Relaxed structures: Pmmn CuTe(001) on Fm-3m CoSi2(111)

10 cells of CuTe(001) on 10 of CoSi2(111), with [1-10] along [2-31]; the film is strained by +0.0% and −4.2% in the plane and +2.0% along its normal. The learned potential PET-MAD placed the film on the substrate, for up to three pairs of terminations. DFT then relaxed up to 6 Å on each side of the interface, with the rest of the substrate held and the rest of the film rigid, and the same atoms of each slab alone.

The interface (40 Co, 40 Cu, 80 Si and 40 Te atoms), relaxed in r2SCAN+rVV10:
200
Lattice="-1.8766 9.7513 0 -11.2598 -6.5009 0 0 0 38.4" pbc="T T F"
Si -11.265 -4.333 7.171
Si -7.512 -4.333 7.171
Si -9.389 -1.083 7.171
Si -5.635 -1.083 7.171
Si -1.882 -1.083 7.171
Si -11.265 2.168 7.171
Si -7.512 2.168 7.171
Si -3.759 2.168 7.171
Si -5.635 5.418 7.171
Si -1.882 5.418 7.171
Co -9.387 -3.252 7.788
Co -5.634 -3.252 7.788
Co -11.264 -0.002 7.788
Co -7.511 -0.002 7.788
Co -3.757 -0.002 7.788
Co -0.004 -0.002 7.788
Co -9.387 3.249 7.788
Co -5.634 3.248 7.788
Co -1.881 3.248 7.788
Co -3.757 6.499 7.788
Si -9.387 -5.418 8.565
Si -11.264 -2.167 8.565
Si -7.51 -2.167 8.565
Si -3.757 -2.167 8.565
Si -9.387 1.083 8.565
Si -5.634 1.083 8.565
Si -1.88 1.083 8.565
Si -7.51 4.333 8.565
Si -3.757 4.333 8.565
Si -1.881 7.584 8.565
Si -9.386 -3.249 10.088
Si -5.633 -3.249 10.088
Si -11.263 0.001 10.088
Si -7.509 0.002 10.088
Si -3.756 0.001 10.088
Si -0.003 0.002 10.088
Si -9.386 3.252 10.088
Si -5.633 3.252 10.088
Si -1.879 3.252 10.088
Si -3.756 6.502 10.088
Co -9.39 -5.417 10.861
Co -11.266 -2.167 10.861
Co -7.513 -2.167 10.861
Co -3.76 -2.167 10.861
Co -9.39 1.084 10.861
Co -5.636 1.084 10.861
Co -1.883 1.084 10.861
Co -7.513 4.334 10.861
Co -3.76 4.334 10.861
Co -1.883 7.585 10.861
Si -11.263 -4.333 11.628
Si -7.51 -4.333 11.628
Si -9.387 -1.083 11.628
Si -5.633 -1.083 11.628
Si -1.88 -1.083 11.628
Si -11.263 2.168 11.628
Si -7.51 2.168 11.628
Si -3.757 2.168 11.628
Si -5.633 5.418 11.628
Si -1.88 5.418 11.628
Si -11.267 -2.164 13.157
Si -7.517 -2.176 13.163
Si -3.757 -2.161 13.157
Si -9.384 1.095 13.155
Si -5.647 1.105 13.162
Si -1.889 1.084 13.153
Si -11.254 4.311 13.164
Si -7.507 4.344 13.16
Si -3.737 4.355 13.168
Si -1.853 7.594 13.171
Co -11.267 -4.343 13.891
Co -9.405 -1.07 13.92
Co -5.638 -1.074 13.895
Co -1.875 -1.083 13.904
Co -7.531 2.195 13.938
Co -3.758 2.187 13.899
Co -5.626 5.426 13.906
Co -1.854 5.437 13.949
Co -11.231 2.156 13.997
Co -9.383 5.393 13.951
Si -11.258 -6.501 14.639
Si -9.39 -3.254 14.604
Si -5.623 -3.242 14.649
Si -7.511 0.01 14.625
Si -3.755 0.01 14.639
Si -5.626 3.264 14.663
Si -1.874 3.252 14.658
Si -3.744 6.512 14.66
Si -11.249 0.002 14.756
Si -9.376 3.255 14.772
Si -11.264 -4.352 16.163
Si -9.381 -1.097 16.199
Si -5.616 -1.072 16.178
Si -1.89 -1.075 16.183
Si -7.495 2.183 16.218
Si -3.743 2.173 16.177
Si -5.611 5.433 16.184
Si -1.846 5.42 16.237
Si -11.213 2.149 16.29
Si -9.358 5.395 16.25
Co -9.372 -3.256 16.847
Co -5.616 -3.236 16.921
Co -7.501 -0.003 16.881
Co -3.746 0.01 16.916
Co -13.121 3.237 16.904
Co -5.618 3.25 16.949
Co -1.864 3.244 16.942
Co -3.742 6.501 16.949
Co -11.228 -0.012 17.17
Co -9.361 3.261 17.214
Si -7.496 -2.167 17.54
Si -9.441 -5.371 17.572
Si -11.239 -2.253 17.551
Si -3.767 -2.141 17.578
Si -9.284 1.021 17.605
Si -5.62 1.071 17.551
Si -1.887 1.081 17.572
Si -3.751 4.333 17.556
Si -7.421 4.39 17.596
Si -1.935 7.616 17.563
Te -11.396 0.342 19.89
Te -9.198 2.737 19.907
Te -10.373 -4.434 20.249
Te -8.295 -2.141 20.313
Te -6.156 0.1 20.349
Te -1.202 -0.241 20.369
Te -4.078 2.39 20.428
Te -2.136 4.671 20.427
Te -7.066 5.037 20.385
Te -5.105 7.262 20.395
Cu -10.082 -1.002 21.835
Cu -7.652 1.568 21.821
Cu -10.601 4.038 21.792
Cu -1.632 8.022 21.926
Cu -6.819 -3.446 21.978
Cu -11.877 -3.167 22.044
Cu -5.621 3.701 22.044
Cu -4.681 -1.177 22.081
Cu -2.602 1.082 22.101
Cu -10.277 1.535 22.136
Cu -3.603 5.99 22.106
Cu -11.341 -5.601 22.557
Cu -9.406 -3.415 22.579
Cu -7.204 -0.985 22.558
Cu -5.136 1.271 22.634
Cu -8.085 3.957 22.605
Cu -4.057 8.426 22.748
Cu -3.148 3.475 22.76
Cu -1.24 5.627 22.786
Cu -6.102 6.166 22.792
Te -8.856 0.343 23.939
Te -11.649 2.742 23.976
Te -6.721 2.538 24.231
Te -9.708 5.108 24.19
Te -5.841 -2.302 24.297
Te -10.757 -2.006 24.258
Te -3.718 -0.038 24.348
Te -1.533 2.165 24.318
Te -4.625 4.813 24.374
Te -2.573 7.106 24.368
Te -10.349 -4.446 27.492
Te -8.284 -2.171 27.492
Te -1.153 -0.22 27.492
Te -6.22 0.105 27.492
Te -11.287 0.43 27.492
Te -4.156 2.38 27.492
Te -9.223 2.705 27.492
Te -2.092 4.655 27.492
Te -7.158 4.98 27.492
Te -5.094 7.256 27.492
Cu -6.772 -3.461 29.142
Cu -11.839 -3.136 29.142
Cu -4.708 -1.186 29.142
Cu -9.775 -0.861 29.142
Cu -2.644 1.089 29.142
Cu -7.711 1.415 29.142
Cu -12.777 1.739 29.142
Cu -5.646 3.69 29.142
Cu -10.713 4.015 29.142
Cu -3.582 5.965 29.142
Cu -11.375 -5.578 29.754
Cu -9.31 -3.303 29.754
Cu -7.246 -1.028 29.754
Cu -12.313 -0.702 29.754
Cu -5.182 1.248 29.754
Cu -10.249 1.573 29.754
Cu -3.117 3.523 29.754
Cu -8.184 3.848 29.754
Cu -6.12 6.123 29.754
Cu -4.056 8.399 29.754
Te -5.755 -2.335 31.413
Te -10.822 -2.01 31.413
Te -3.69 -0.06 31.413
Te -8.757 0.265 31.413
Te -1.626 2.216 31.413
Te -6.693 2.541 31.413
Te -11.76 2.866 31.413
Te -4.629 4.816 31.413
Te -9.696 5.141 31.413
Te -2.564 7.091 31.413

The strained slab of Pmmn CuTe(001) alone (40 Cu and 40 Te atoms), relaxed in r2SCAN+rVV10:
80
Lattice="-1.8766 9.7513 0 -11.2598 -6.5009 0 0 0 24" pbc="T T F"
Te -10.349 -4.434 6.462
Te -8.285 -2.159 6.462
Te -1.154 -0.208 6.462
Te -6.221 0.116 6.462
Te -11.288 0.442 6.462
Te -4.157 2.392 6.462
Te -9.223 2.717 6.462
Te -2.092 4.667 6.462
Te -7.159 4.992 6.462
Te -5.095 7.267 6.462
Cu -6.783 -3.458 8.122
Cu -11.85 -3.133 8.122
Cu -4.719 -1.183 8.122
Cu -9.786 -0.858 8.122
Cu -2.654 1.093 8.122
Cu -7.721 1.418 8.122
Cu -12.788 1.743 8.122
Cu -5.657 3.693 8.122
Cu -10.724 4.018 8.122
Cu -3.593 5.968 8.122
Cu -11.381 -5.571 8.72
Cu -9.317 -3.296 8.72
Cu -7.252 -1.02 8.72
Cu -12.319 -0.695 8.72
Cu -5.188 1.255 8.72
Cu -10.255 1.58 8.72
Cu -3.124 3.53 8.72
Cu -8.191 3.856 8.72
Cu -6.126 6.131 8.72
Cu -4.062 8.406 8.72
Te -5.752 -2.321 10.373
Te -10.819 -1.996 10.373
Te -3.688 -0.046 10.373
Te -8.755 0.279 10.373
Te -1.624 2.229 10.373
Te -6.69 2.554 10.373
Te -11.757 2.879 10.373
Te -4.626 4.83 10.373
Te -9.693 5.155 10.373
Te -2.562 7.105 10.373
Te -10.358 -4.435 13.56
Te -8.293 -2.16 13.56
Te -1.162 -0.209 13.56
Te -6.229 0.116 13.56
Te -11.296 0.441 13.56
Te -4.165 2.391 13.56
Te -9.232 2.716 13.56
Te -2.101 4.666 13.56
Te -7.167 4.991 13.56
Te -5.103 7.267 13.56
Cu -6.781 -3.45 15.21
Cu -11.848 -3.125 15.21
Cu -4.717 -1.175 15.21
Cu -9.784 -0.85 15.21
Cu -2.652 1.1 15.21
Cu -7.72 1.425 15.21
Cu -12.786 1.75 15.21
Cu -5.655 3.701 15.21
Cu -10.722 4.026 15.21
Cu -3.591 5.976 15.21
Cu -11.384 -5.567 15.821
Cu -9.319 -3.292 15.821
Cu -7.255 -1.017 15.821
Cu -12.322 -0.692 15.821
Cu -5.191 1.259 15.821
Cu -10.258 1.584 15.821
Cu -3.126 3.534 15.821
Cu -8.193 3.859 15.821
Cu -6.129 6.134 15.821
Cu -4.065 8.41 15.821
Te -5.764 -2.324 17.481
Te -10.831 -1.999 17.481
Te -3.699 -0.049 17.481
Te -8.766 0.276 17.481
Te -1.635 2.227 17.481
Te -6.702 2.552 17.481
Te -11.769 2.877 17.481
Te -4.638 4.827 17.481
Te -9.705 5.152 17.481
Te -2.573 7.102 17.481
